Relaxed structures: F-43m CuBr(110) on F-43m YPtSb(110)

4 cells of CuBr(110) on 3 of YPtSb(110), with [1-10] along [1-1-2]; the film is strained by +1.1% and +1.1% in the plane and −1.3% along its normal. The learned potential PET-MAD placed the film on the substrate, for up to three pairs of terminations. DFT then relaxed up to 6 Å on each side of the interface, with the rest of the substrate held and the rest of the film rigid, and the same atoms of each slab alone.

The interface (48 Br, 48 Cu, 30 Pt, 30 Sb and 30 Y atoms), relaxed in r2SCAN+rVV10:
186
Lattice="4.6425 6.5655 0 -9.285 6.5655 0 0 0 60.48" pbc="T T F"
Sb -6.965 6.561 7.783
Sb -2.322 6.561 7.783
Sb 2.32 6.561 7.783
Y -2.319 3.272 7.883
Y -6.962 9.838 7.883
Y -2.319 9.838 7.883
Pt -4.64 4.957 8.078
Pt 0.002 4.957 8.078
Pt -4.64 11.523 8.078
Y 0 0.022 10.207
Pt -2.324 1.679 10.187
Sb -0.001 3.266 10.213
Y -4.642 6.588 10.207
Y 0 6.588 10.207
Pt -6.966 8.244 10.187
Pt -2.324 8.244 10.187
Sb -4.643 9.832 10.213
Sb -0.001 9.832 10.213
Y -2.321 3.283 12.525
Y 2.321 3.283 12.525
Pt -4.643 4.924 12.525
Pt 0 4.924 12.525
Sb -6.964 6.566 12.525
Sb -2.321 6.566 12.525
Sb 2.321 6.565 12.525
Y -2.321 9.848 12.525
Pt -4.643 11.49 12.525
Y 0 0 14.846
Pt -2.321 1.641 14.846
Sb -4.643 3.283 14.846
Sb 0 3.283 14.846
Y -4.643 6.566 14.846
Y 0 6.566 14.846
Pt -6.964 8.207 14.846
Pt -2.321 8.207 14.846
Sb -4.643 9.848 14.846
Y -2.321 3.283 17.167
Y 2.321 3.283 17.167
Pt -4.643 4.924 17.167
Pt 0 4.924 17.167
Sb -6.964 6.566 17.167
Sb -2.321 6.566 17.167
Sb 2.321 6.565 17.167
Y -2.321 9.848 17.167
Pt -4.643 11.49 17.167
Y 0 0 19.488
Pt -2.321 1.641 19.488
Sb -4.643 3.283 19.488
Sb 0 3.283 19.488
Y -4.643 6.566 19.488
Y 0 6.566 19.488
Pt -6.964 8.207 19.488
Pt -2.321 8.207 19.488
Sb -4.643 9.848 19.488
Y -2.321 3.283 21.81
Y 2.321 3.283 21.81
Pt -4.643 4.924 21.81
Pt 0 4.924 21.81
Sb -6.964 6.566 21.81
Sb -2.321 6.566 21.81
Sb 2.321 6.565 21.81
Y -2.321 9.848 21.81
Pt -4.643 11.49 21.81
Y 0 0 24.131
Pt -2.321 1.641 24.131
Sb -4.643 3.283 24.131
Sb 0 3.283 24.131
Y -4.643 6.566 24.131
Y 0 6.566 24.131
Pt -6.964 8.207 24.131
Pt -2.321 8.207 24.131
Sb -4.643 9.848 24.131
Y -2.321 3.316 26.423
Y 2.316 3.331 26.403
Sb -6.96 6.573 26.441
Y -2.342 9.861 26.422
Pt -4.661 4.985 26.476
Pt -0.006 4.984 26.493
Sb -2.326 6.512 26.47
Sb 2.308 6.565 26.457
Pt -4.641 11.552 26.463
Pt -2.302 1.696 28.547
Pt -2.376 8.135 28.524
Pt -6.986 8.23 28.514
Sb -4.689 9.758 28.739
Sb -0.045 9.804 28.655
Sb 0.018 3.232 28.762
Y -4.636 13.037 28.889
Y -4.716 6.452 28.953
Y 0.044 6.527 28.955
Cu -2.389 10.366 29.798
Cu -2.317 3.662 30.146
Br 2.436 5.908 30.515
Br -7.136 6.769 30.794
Cu -5.003 3.884 31.114
Cu -0.01 4.152 31.056
Cu -4.356 10.011 31.193
Br -3.163 5.609 31.378
Br -0.667 7.839 31.447
Cu -2.012 3.919 32.748
Br -4.452 8.448 32.99
Br -1.906 1.588 33.122
Br -1.748 11.018 33.077
Br 0.375 4.68 33.309
Cu 0.601 7.124 33.432
Cu -6.006 6.735 33.584
Cu -3.458 7.159 34.785
Br -7.703 7.949 34.925
Br -5.311 11.338 34.922
Cu -0.758 0.581 35.017
Br -3.082 4.768 34.965
Cu -5.273 3.756 35.143
Br -0.971 7.928 35.105
Cu 1.874 3.755 35.294
Cu -1.913 3.904 36.947
Cu -6.556 7.187 36.947
Cu 0.408 7.187 36.947
Cu -4.235 10.469 36.947
Br -1.943 1.462 36.95
Br -6.585 4.744 36.95
Br 0.379 4.744 36.95
Br -4.264 8.027 36.95
Cu -0.753 0.621 38.91
Cu -5.395 3.904 38.91
Cu 1.568 3.904 38.91
Br -3.103 4.744 38.913
Cu -3.074 7.187 38.91
Br -7.746 8.027 38.913
Br -0.782 8.027 38.913
Br -5.425 11.31 38.913
Br -1.943 1.462 40.876
Cu -1.913 3.904 40.873
Br -6.585 4.744 40.876
Br 0.379 4.744 40.876
Cu -6.556 7.187 40.873
Cu 0.408 7.187 40.873
Br -4.264 8.027 40.876
Cu -4.235 10.469 40.873
Cu -0.753 0.621 42.836
Cu -5.395 3.904 42.836
Cu 1.568 3.904 42.836
Br -3.103 4.744 42.839
Cu -3.074 7.187 42.836
Br -7.746 8.027 42.839
Br -0.782 8.027 42.839
Br -5.425 11.31 42.839
Br -1.943 1.462 44.802
Cu -1.913 3.904 44.799
Br -6.585 4.744 44.802
Br 0.379 4.744 44.802
Cu -6.556 7.187 44.799
Cu 0.408 7.187 44.799
Br -4.264 8.027 44.802
Cu -4.235 10.469 44.799
Cu -0.753 0.621 46.761
Cu -5.395 3.904 46.761
Cu 1.568 3.904 46.761
Br -3.103 4.744 46.765
Cu -3.074 7.187 46.761
Br -7.746 8.027 46.765
Br -0.782 8.027 46.765
Br -5.425 11.31 46.765
Br -2.071 1.561 48.58
Br -6.713 4.844 48.58
Br 0.25 4.844 48.58
Br -4.392 8.127 48.58
Cu -2.014 3.98 48.97
Cu -6.656 7.262 48.97
Cu 0.308 7.262 48.97
Cu -4.335 10.545 48.97
Cu -1.167 0.984 50.747
Cu -5.81 4.266 50.747
Cu 1.154 4.266 50.747
Br -3.369 4.982 50.664
Cu -3.489 7.549 50.747
Br -8.012 8.265 50.664
Br -1.048 8.265 50.664
Br -5.69 11.548 50.664
Cu -1.489 3.612 51.511
Cu -6.131 6.895 51.511
Cu 0.833 6.895 51.511
Cu -3.81 10.177 51.511
Br -2.219 1.667 52.747
Br -6.862 4.95 52.747
Br 0.102 4.95 52.747
Br -4.541 8.233 52.747

The strained slab of F-43m CuBr(110) alone (48 Br and 48 Cu atoms), relaxed in r2SCAN+rVV10:
96
Lattice="4.6425 6.5655 0 -9.285 6.5655 0 0 0 35.84" pbc="T T F"
Br -3.466 4.848 7.045
Br -1.133 8.121 7.017
Br -7.966 8.321 7.119
Br -5.649 11.606 7.117
Cu -0.415 0.502 8.239
Cu 1.922 3.777 8.245
Cu -2.758 6.853 8.234
Cu -0.478 10.131 8.211
Cu -2.288 4.393 9.044
Cu -7.223 7.155 9.044
Cu -0.015 7.672 9.045
Cu -4.896 10.433 9.041
Br -4.71 8.017 9.146
Br -2.249 1.781 9.174
Br 0.092 5.067 9.177
Br -2.399 11.301 9.152
Cu -0.883 0.679 10.807
Cu -5.519 3.945 10.806
Cu 1.45 3.955 10.817
Cu -3.199 7.223 10.81
Br -3.294 4.803 11.216
Br -7.91 8.108 11.192
Br -0.975 8.091 11.222
Br -5.584 11.394 11.189
Br -1.993 1.433 13.026
Cu -1.963 3.876 13.023
Br -6.635 4.716 13.026
Br 0.329 4.716 13.026
Cu -6.606 7.158 13.023
Cu 0.358 7.158 13.023
Br -4.314 7.999 13.026
Cu -4.285 10.441 13.023
Cu -0.803 0.593 14.986
Cu -5.445 3.876 14.986
Cu 1.519 3.876 14.986
Br -3.153 4.716 14.989
Cu -3.124 7.158 14.986
Br -7.796 7.999 14.989
Br -0.832 7.999 14.989
Br -5.474 11.282 14.989
Cu -1.963 3.876 16.949
Cu -6.606 7.158 16.949
Cu 0.358 7.158 16.949
Cu -4.285 10.441 16.949
Br -1.993 1.433 16.952
Br -6.635 4.716 16.952
Br 0.329 4.716 16.952
Br -4.314 7.999 16.952
Cu -0.803 0.593 18.912
Cu -5.445 3.876 18.912
Cu 1.519 3.876 18.912
Br -3.153 4.716 18.915
Cu -3.124 7.158 18.912
Br -7.796 7.999 18.915
Br -0.832 7.999 18.915
Br -5.474 11.282 18.915
Br -1.993 1.433 20.878
Cu -1.963 3.876 20.875
Br -6.635 4.716 20.878
Br 0.329 4.716 20.878
Cu -6.606 7.158 20.875
Cu 0.358 7.158 20.875
Br -4.314 7.999 20.878
Cu -4.285 10.441 20.875
Cu -0.803 0.593 22.837
Cu -5.445 3.876 22.837
Cu 1.519 3.876 22.837
Br -3.153 4.716 22.841
Cu -3.124 7.158 22.837
Br -7.796 7.999 22.841
Br -0.832 7.999 22.841
Br -5.474 11.282 22.841
Br -2.121 1.533 24.656
Br -6.763 4.816 24.656
Br 0.201 4.816 24.656
Br -4.442 8.098 24.656
Cu -2.063 3.951 25.046
Cu -6.706 7.234 25.046
Cu 0.258 7.234 25.046
Cu -4.385 10.517 25.046
Br -3.419 4.954 26.74
Br -8.061 8.237 26.74
Br -1.098 8.237 26.74
Br -5.74 11.52 26.74
Cu -1.217 0.955 26.823
Cu -5.86 4.238 26.823
Cu 1.104 4.238 26.823
Cu -3.539 7.521 26.823
Cu -1.538 3.584 27.588
Cu -6.181 6.866 27.588
Cu 0.783 6.866 27.588
Cu -3.86 10.149 27.588
Br -2.269 1.639 28.823
Br -6.912 4.922 28.823
Br 0.052 4.922 28.823
Br -4.59 8.205 28.823
